Relaxed structures: Cs2SiH6

One point defect at a time was put into Cs2SiH6: Si vacancy; Cs vacancy; H interstitial. The perfect cell has 36 atoms. Its lattice was held, and the atoms relaxed.

A neutral Si vacancy in Cs2SiH6 (Fm-3m), 36-atom cell, relaxed in r2SCAN:
35
Lattice="0 8.5233 0 0 0 8.5233 8.5233 0 0" pbc="T T T"
H 1.901 0.118 0.112
H 6.928 0.103 0.096
H 4.26 2.792 0.147
H 2.645 4.384 0.147
Si 4.259 4.382 0.149
H 5.875 4.383 0.144
H 0.002 6.02 0.087
H 4.262 5.97 0.145
H 8.45 6.773 0.097
H 4.261 4.381 1.757
Cs 2.162 2.237 2.231
Cs 6.356 2.237 2.23
Cs 2.197 6.545 2.256
Cs 6.313 6.535 2.263
H 4.261 0.154 2.785
H 8.512 4.392 2.768
H 2.645 0.153 4.378
Si 4.26 0.156 4.375
H 5.875 0.151 4.376
H 4.261 1.764 4.375
H 8.511 2.775 4.386
H 1.586 4.39 4.384
H 6.913 4.387 4.38
Si 8.513 4.392 4.386
H 8.509 6.008 4.386
H 4.258 7.07 4.372
H 8.522 0.093 6.019
H 4.262 0.152 5.964
H 8.509 4.393 6.001
Cs 2.196 2.262 6.539
Cs 6.313 2.27 6.528
Cs 2.242 6.516 6.509
Cs 6.268 6.503 6.497
H 8.448 0.103 6.772
H 4.257 4.379 7.064

A neutral Si vacancy in Cs2SiH6 (Fm-3m), 36-atom cell, relaxed in PBEsol:
35
Lattice="0 8.3487 0 0 0 8.3487 8.3487 0 0" pbc="T T T"
H 2.069 0.129 0.124
H 7.052 0.073 0.069
H 4.179 2.667 0.121
H 2.552 4.276 0.124
Si 4.176 4.272 0.121
H 5.805 4.273 0.115
H 4.181 5.876 0.12
H 8.329 6.167 0.068
H 8.092 6.928 0.094
H 4.181 4.272 1.743
Cs 2.13 2.191 2.183
Cs 6.23 2.178 2.171
Cs 2.138 6.395 2.181
Cs 6.186 6.365 2.203
H 4.179 0.128 2.66
H 8.323 4.286 2.651
H 2.552 0.131 4.268
Si 4.176 0.129 4.265
H 5.804 0.123 4.266
H 4.181 1.751 4.264
H 8.323 2.657 4.279
H 1.583 4.289 4.282
H 6.708 4.275 4.269
Si 8.327 4.286 4.28
H 8.313 5.912 4.279
H 4.171 6.857 4.264
H 4.181 0.128 5.869
H 8.313 4.286 5.906
H 8.329 0.075 6.177
Cs 6.156 6.353 6.345
Cs 2.137 2.187 6.389
Cs 6.187 2.209 6.358
Cs 2.176 6.383 6.375
H 4.171 4.271 6.849
H 8.084 0.1 6.936

A neutral Cs vacancy in Cs2SiH6 (Fm-3m), 36-atom cell, spin-polarized, relaxed in r2SCAN:
{"group": "P-43m", "cell": {"a": 8.523}, "sites": [["Cs", "1b", 0.5, 0.5, 0.5], ["Cs", "3c", 0, 0.5, 0.5], ["Cs", "3d", 0, 0, 0.5], ["H", "12i", 0.0665, 0.2556, 0.7444], ["H", "12i", 0.2543, 0.2543, 0.558], ["Si", "4e", 0.2525, 0.2525, 0.7475]]}

A neutral Cs vacancy in Cs2SiH6 (Fm-3m), 36-atom cell, spin-polarized, relaxed in PBEsol:
{"group": "P-43m", "cell": {"a": 8.349}, "sites": [["Cs", "1b", 0.5, 0.5, 0.5], ["Cs", "3c", 0, 0.5, 0.5], ["Cs", "3d", 0, 0, 0.5], ["H", "12i", 0.0606, 0.2555, 0.7445], ["H", "12i", 0.254, 0.254, 0.5529], ["Si", "4e", 0.252, 0.252, 0.748]]}

A neutral H interstitial in Cs2SiH6 (Fm-3m), 36-atom cell, spin-polarized, relaxed in r2SCAN:
{"group": "P4mm", "cell": {"a": 8.523, "c": 8.523}, "sites": [["Cs", "4d", 0.2476, 0.2476, 0.7387], ["Cs", "4d", 0.2492, 0.2492, 0.241], ["H", "1a", 0, 0, 0.1796], ["H", "1a", 0, 0, 0.802], ["H", "1b", 0.5, 0.5, 0.3298], ["H", "1b", 0.5, 0.5, 0.4202], ["H", "1b", 0.5, 0.5, 0.8059], ["H", "2c", 0, 0.5, 0.3022], ["H", "2c", 0, 0.5, 0.6794], ["H", "4e", 0, 0.1883, 0.9907], ["H", "4e", 0, 0.3112, 0.4908], ["H", "4f", 0.1879, 0.5, 0.4911], ["H", "4f", 0.3103, 0.5, 0.9947], ["Si", "1a", 0, 0, 0.9909], ["Si", "1b", 0.5, 0.5, 0.9887], ["Si", "2c", 0, 0.5, 0.4909]]}

A neutral H interstitial in Cs2SiH6 (Fm-3m), 36-atom cell, spin-polarized, relaxed in PBEsol:
{"group": "P4mm", "cell": {"a": 8.349, "c": 8.349}, "sites": [["Cs", "4d", 0.247, 0.247, 0.7399], ["Cs", "4d", 0.2486, 0.2486, 0.2429], ["H", "1a", 0, 0, 0.1868], ["H", "1a", 0, 0, 0.798], ["H", "1b", 0.5, 0.5, 0.3024], ["H", "1b", 0.5, 0.5, 0.399], ["H", "1b", 0.5, 0.5, 0.8023], ["H", "2c", 0, 0.5, 0.2978], ["H", "2c", 0, 0.5, 0.686], ["H", "4e", 0, 0.1937, 0.9923], ["H", "4e", 0, 0.3057, 0.4921], ["H", "4f", 0.1937, 0.5, 0.4921], ["H", "4f", 0.3053, 0.5, 0.9977], ["Si", "1a", 0, 0, 0.9925], ["Si", "1b", 0.5, 0.5, 0.9896], ["Si", "2c", 0, 0.5, 0.492]]}
